Relaxed surfaces of SrGe7N10 (Pc)

Miller indices refer to the conventional cell with roughly a = 7.3 Å, b = 7.2 Å, c = 10.2 Å, beta = 105.5°. A slab's termination, or an adsorbate's site, needn't be the most stable one. Unless it was free, the lattice is the bulk crystal's, which may come from another functional.

A (100) slab (28 Ge, 40 N and 4 Sr atoms), relaxed in r2SCAN with the first 26 atoms held:
72
Lattice="7.1135 0 0 0 10.1605 0 0 0 29.2737" pbc="T T F"
N 0.898 2.859 12.212
N 6.215 7.939 12.212
Ge 2.591 2.905 12.865
Ge 4.523 7.985 12.865
N 2.939 4.698 13.159
N 4.175 9.778 13.159
N 6.102 4.664 13.577
N 1.011 9.744 13.577
Ge 2.659 0.026 14.149
Ge 4.455 5.107 14.149
N 2.662 1.905 14.403
N 4.451 6.985 14.403
Sr 6.92 1.905 14.637
Sr 0.194 6.985 14.637
N 4.151 4.221 15.741
N 2.963 9.301 15.741
Ge 2.799 2.949 15.953
Ge 4.314 8.03 15.953
N 1.111 3.532 16.151
N 6.002 8.613 16.151
Ge 2.69 0.168 17.242
N 3.557 1.764 17.163
Ge 4.423 5.248 17.242
N 3.557 6.845 17.163
N 0.891 0.439 17.366
N 6.222 5.519 17.366
N 4.188 2.327 8.679
N 2.868 7.243 8.733
Sr 0.987 4.699 8.822
N 1.199 2.022 9.229
Ge 2.832 1.363 9.256
N 6.033 6.436 9.292
Ge 4.275 6.388 9.418
N 3.465 4.851 10.143
Ge 2.619 8.397 10.1
Ge 4.445 3.293 10.169
N 3.398 10.046 10.216
N 6.227 3.576 10.457
N 0.883 8.624 10.486
Ge 0.133 2.021 10.672
Ge 6.919 7.144 10.679
N 0.852 5.716 11.32
N 6.271 0.662 11.418
N 3.462 7.311 11.509
Ge 4.452 0.574 11.594
Ge 2.654 5.653 11.626
N 3.847 2.301 11.683
Ge 6.903 4.346 12.036
Ge 0.212 9.437 12.024
Ge 0.237 4.04 17.595
Ge 6.872 9.105 17.599
N 0.787 7.733 18.326
Ge 4.515 2.516 18.542
N 6.336 2.717 18.465
N 3.843 4.209 18.635
Ge 2.599 7.638 18.581
N 3.248 9.334 18.66
Ge 0.173 1.185 18.937
Ge 6.946 6.31 18.946
N 6.03 10.036 18.946
N 1.017 4.887 19.074
Ge 2.682 4.9 19.883
Ge 4.489 9.93 19.904
N 4.155 1.611 20.149
N 3.035 6.684 20.106
N 0.955 1.613 20.494
N 5.997 6.174 20.488
Ge 4.658 7.298 20.75
Ge 2.553 2.253 20.753
Sr 6.814 3.809 21.055
N 2.544 3.908 21.399
N 4.591 8.921 21.369

A (010) slab (28 Ge, 40 N and 4 Sr atoms), relaxed in r2SCAN:
72
Lattice="7.207 0 0 -2.7559 9.7796 0 0 0 31.28" pbc="T T F"
N 1.678 9.523 8.344
Sr 0.211 0.371 8.537
Ge 3.989 1.346 9.075
N 2.302 1.928 9.286
Ge 0.842 8.268 9.307
N 5.582 2.056 9.46
N -0.85 8.528 9.772
N 2.237 7.196 9.875
Ge 2.063 2.536 11.003
N 6.962 0.032 11.084
Ge 6.224 1.864 11.127
Ge 2.515 5.745 11.191
Ge 3.071 8.363 11.172
Ge -1.22 9.231 11.421
N 0.351 3.078 11.452
N 3.116 4.001 11.484
N 3.836 6.842 11.789
N 2.337 1.009 12.072
N 0.998 5.856 12.173
N 1.674 8.816 12.258
N 5.087 2.004 12.567
Ge 0.183 4.348 12.835
Ge 4.332 3.67 12.872
N -1.039 8.069 12.88
Ge 3.905 0.645 12.955
Ge 0.691 7.439 13.012
N 5.625 4.956 13.052
Ge 4.943 6.712 13.194
N 0.551 3.886 14.528
N 3.697 3.45 14.574
N 3.837 0.418 14.767
N 4.273 7.039 14.832
N 0.971 7.218 14.786
Ge 2.073 3.831 15.414
Sr -2.734 9.729 15.43
Ge 2.65 6.864 15.563
Ge 4.028 1.975 15.717
Sr -1.356 4.839 15.85
Ge 0.695 8.721 15.866
N 5.651 2.15 16.448
N 2.349 2.328 16.494
N 2.459 5.308 16.513
N 2.319 8.34 16.706
N -0.827 8.776 16.752
Ge 6.321 1.822 18.086
N 7.003 0.066 18.228
Ge 2.069 2.549 18.268
Ge 2.527 5.535 18.325
N 0.339 3.179 18.4
Ge 2.954 8.56 18.408
Ge -1.195 9.238 18.445
N 3.709 6.894 18.713
N 3.052 3.926 19.022
N 2.376 0.966 19.107
N 0.959 5.899 19.208
N 5.214 1.952 19.491
N -1.027 7.967 19.828
N 1.738 8.89 19.796
Ge 0.158 4.341 19.859
Ge 3.893 0.855 20.089
Ge 4.449 3.473 20.108
N 5.584 4.922 20.196
Ge 4.846 6.754 20.153
Ge 0.685 7.425 20.277
N 3.615 2.307 21.405
N 0.528 3.638 21.508
N 4.204 6.946 21.82
Ge 2.22 3.379 21.973
N 0.924 6.818 21.994
Ge 2.611 6.236 22.205
Sr -1.167 5.261 22.743
N 3.056 4.633 22.936

A (100) slab (28 Ge, 40 N and 4 Sr atoms), relaxed in r2SCAN with the first 26 atoms held:
72
Lattice="7.1135 0 0 0 10.1605 0 0 0 28.1699" pbc="T T F"
Ge 2.591 0.95 11.761
Ge 4.523 6.03 11.761
N 2.939 2.743 12.056
N 4.175 7.823 12.056
N 6.102 2.709 12.473
N 1.011 7.789 12.473
Ge 4.455 3.152 13.045
Ge 2.659 8.232 13.045
N 4.451 5.031 13.299
N 2.662 10.111 13.299
Sr 0.194 5.03 13.533
Sr 6.92 10.11 13.533
N 4.151 2.266 14.637
N 2.963 7.346 14.637
Ge 2.799 0.995 14.849
Ge 4.314 6.075 14.849
N 1.111 1.578 15.047
N 6.002 6.658 15.047
Ge 4.423 3.294 16.138
N 3.557 4.89 16.059
Ge 2.69 8.374 16.138
N 3.557 9.97 16.059
N 6.222 3.564 16.262
N 0.891 8.645 16.262
Ge 0.2 2.05 16.492
Ge 6.914 7.13 16.492
N 4.001 0.457 7.605
N 3.113 5.537 7.605
N 6.072 4.603 8.141
N 1.042 9.683 8.141
Ge 4.345 4.438 8.225
Ge 2.768 9.518 8.225
Ge 4.439 1.382 9.096
N 3.631 3.012 9.144
Ge 2.675 6.463 9.096
N 3.483 8.093 9.144
N 6.207 1.57 9.394
N 0.906 6.65 9.394
Ge 0.143 0.061 9.573
Ge 6.971 5.141 9.573
N 0.829 3.807 10.402
N 6.285 8.887 10.402
Ge 2.63 3.718 10.52
Ge 4.484 8.798 10.52
N 3.824 0.345 10.582
N 3.289 5.425 10.582
Ge 6.909 2.377 10.914
Ge 0.204 7.457 10.914
N 0.892 0.876 11.14
N 6.221 5.956 11.14
N 6.304 0.752 17.411
N 0.809 5.832 17.411
Ge 4.447 0.564 17.482
Ge 2.666 5.644 17.482
N 3.9 2.3 17.613
N 3.213 7.381 17.613
Ge 6.931 4.33 17.828
Ge 0.182 9.41 17.828
N 1.001 2.916 17.95
N 6.112 7.996 17.95
Ge 2.638 2.903 18.804
Ge 4.475 7.983 18.804
N 2.987 4.724 19.065
N 4.127 9.804 19.065
N 6.176 4.419 19.49
N 0.937 9.499 19.49
Sr 6.814 1.812 19.902
Sr 0.3 6.892 19.902
Ge 2.536 0.107 19.984
Ge 4.577 5.187 19.984
N 2.318 1.879 20.256
N 4.796 6.959 20.256

A (011) slab (28 Ge, 40 N and 4 Sr atoms), relaxed in r2SCAN with the first 28 atoms held:
72
Lattice="7.207 0 0 -2.7559 12.0931 0 0 0 26.6689" pbc="T T F"
Ge 1.585 2.063 11.198
N 5.593 5.214 11.278
N 2.265 5.45 11.302
Ge 2.075 7.321 11.313
N -0.19 2.617 11.431
Ge 0.694 11.695 11.415
N 1.726 0.232 11.537
N 4.525 1.047 11.746
Sr -1.342 8.075 12.349
Ge 6.264 4.026 12.451
N 4.215 10.358 12.519
N 2.429 2.806 12.675
N 0.887 10.453 12.736
Ge 2.072 4.575 12.89
N 2.402 7.946 13.037
Ge 2.625 9.777 13.09
Ge 3.975 1.974 13.216
N 0.348 4.885 13.453
N 5.2 3.235 13.751
N 3.147 5.335 14.164
Ge 0.697 11.04 14.513
N 3.78 0.78 14.577
Ge 2.597 7.019 14.592
Sr 0.036 0.164 14.912
N 2.411 10.34 14.867
Ge 4.431 4.362 15.001
Ge 0.207 5.127 15.299
N -0.821 10.555 15.287
N -1.548 7.879 7.791
N -0.446 8.245 7.788
N 2.985 9.418 8.329
N 4.008 4.922 8.765
N 5.21 2.349 9.014
Ge 3.643 3.199 9.1
Ge 2.666 10.931 9.118
Ge 4.319 8.624 9.22
Sr -0.188 4.325 9.275
N 1.991 2.719 9.557
Ge 0.141 9.296 9.607
N 0.984 10.957 9.739
N 3.793 12.063 9.921
N -1.605 9.678 10.07
Ge 5.771 1.561 10.508
Ge 4.001 5.558 10.459
N 3.789 7.441 10.481
N 0.547 7.91 10.632
Ge -2.301 11.112 11.057
N 1.061 6.776 15.57
N 3.83 7.914 15.606
N 5.645 5.532 15.744
Ge 3.959 1.404 16.314
N 3.767 3.238 16.275
N 0.541 3.64 16.26
Ge 3.069 9.436 16.295
Ge 4.876 6.928 16.776
N 5.521 0.787 16.936
Ge -1.143 9.946 16.951
Ge 2.062 3.171 17.103
N 4.302 10.497 17.122
N 2.271 1.289 17.192
Ge 0.704 7.544 17.238
N -1.03 8.135 17.248
N 1.727 9.069 17.47
N 4.151 5.972 18.138
Sr -0.947 4.315 18.232
Ge 3.621 11.914 18.177
N -0.277 10.833 18.367
Ge 2.476 5.522 18.533
N 0.874 6.309 18.525
Ge 1.441 10.403 18.708
Ge 1.811 0.473 18.788
N 2.103 3.786 18.823

A (11-1) slab (42 Ge, 60 N and 6 Sr atoms), relaxed in r2SCAN with the first 40 atoms held:
108
Lattice="10.1264 0 0 3.1679 10.2673 0 0 0 29.4125" pbc="T T F"
N 9.357 2.131 12.019
N 3.27 3.329 12.068
Ge 10.474 8.324 12.522
Ge 7.144 8.501 12.629
N 11.607 9.757 12.789
N 6.214 10.125 12.779
Sr 5.291 1.567 12.947
N 8.84 8.795 13.108
Ge 10.103 5.27 13.213
Ge 6.746 5.498 13.19
N 11.013 6.827 13.554
N 6.258 7.238 13.642
Ge 2.59 3.571 13.716
Ge 9.805 2.325 13.79
N 10.895 3.791 13.994
N 8.457 5.373 13.972
N 0.523 0.766 14.213
Ge 2.314 0.489 14.315
Ge 12.642 9.631 14.305
N 3.296 5.137 14.395
N 3.379 8.036 14.431
N 6.115 4.328 14.52
N 3.124 2.077 14.752
Ge 2.246 6.62 14.827
N 8.4 2.517 14.932
Ge 5.13 7.828 14.944
Ge 7.832 4.229 15.323
N 5.725 1.155 15.455
Ge 4.714 4.892 15.541
Sr 9.167 7.555 15.621
N 5.785 9.428 15.567
N 11.516 9.846 15.722
Ge 7.446 1.222 15.872
Ge 4.291 1.929 16.211
N 5.07 6.548 16.24
N 11.436 6.577 16.359
N 4.36 3.673 16.842
N 8.4 4.871 16.89
Ge 5.477 9.865 17.345
Ge 12.273 10.043 17.452
N 3.626 7.191 7.369
Ge 4.745 3.696 7.924
Ge 5.233 6.797 7.978
Ge 12.119 7.137 8.026
N 11.556 8.812 8.025
N 6.142 8.299 8.072
Sr 3.845 9.792 8.103
Ge 1.538 3.909 8.153
N 5.69 5.262 8.796
N 11.269 5.785 8.831
Ge 7.572 2.023 8.915
N 5.707 2.274 9.011
N 3.263 3.83 9.108
N 8.666 9.46 9.131
Ge 4.801 0.807 9.364
Ge 7.414 8.098 9.354
Ge 10.508 9.229 9.424
N 8.283 6.499 9.552
N 0.92 2.81 9.697
N 8.188 3.586 9.655
Ge 7.142 5.09 9.959
N 7.864 0.578 10.13
N 3.168 0.968 10.052
Ge 10.032 6.317 10.095
Ge 2.619 2.744 10.441
N 3.725 9.834 10.626
Ge 9.673 3.369 10.716
N 10.655 7.917 10.732
N 6.455 8.361 10.901
Sr 3.968 5.584 10.998
Ge 5.444 9.911 11.083
Ge 9.249 0.393 11.374
N 10.036 5.035 11.408
N 6.309 4.975 11.562
Sr 10.281 3.102 17.465
N 3.554 0.955 17.63
N 8.185 1.42 17.584
N 0.681 0.148 17.895
Ge 11.85 7.052 17.977
Ge 5.12 6.821 18.059
N 6.172 8.317 18.171
N 11.29 8.764 18.396
Ge 4.863 3.826 18.637
Ge 7.727 5.131 18.556
N 5.909 5.308 18.773
N 3.43 6.858 18.764
N 5.697 2.276 19.123
Ge 7.525 1.974 19.228
N 11.179 5.739 19.155
Ge 4.51 0.86 19.259
N 8.41 6.688 19.338
N 8.375 3.611 19.514
N 8.556 9.529 19.596
Ge 7.269 8.154 19.73
Ge 10.378 9.529 19.817
N 3.414 4.039 19.866
Ge 2.708 5.747 20.059
Ge 9.87 6.27 20.348
N 8.048 0.708 20.403
Ge 2.468 2.581 20.445
N 3.182 1.002 20.484
Sr 4.064 9.896 20.526
N 10.833 2.373 20.559
Ge 9.652 3.661 20.837
N 5.856 8.12 20.793
N 10.981 7.862 20.942
N 12.141 7.684 21.185
N 9.898 5.139 21.735
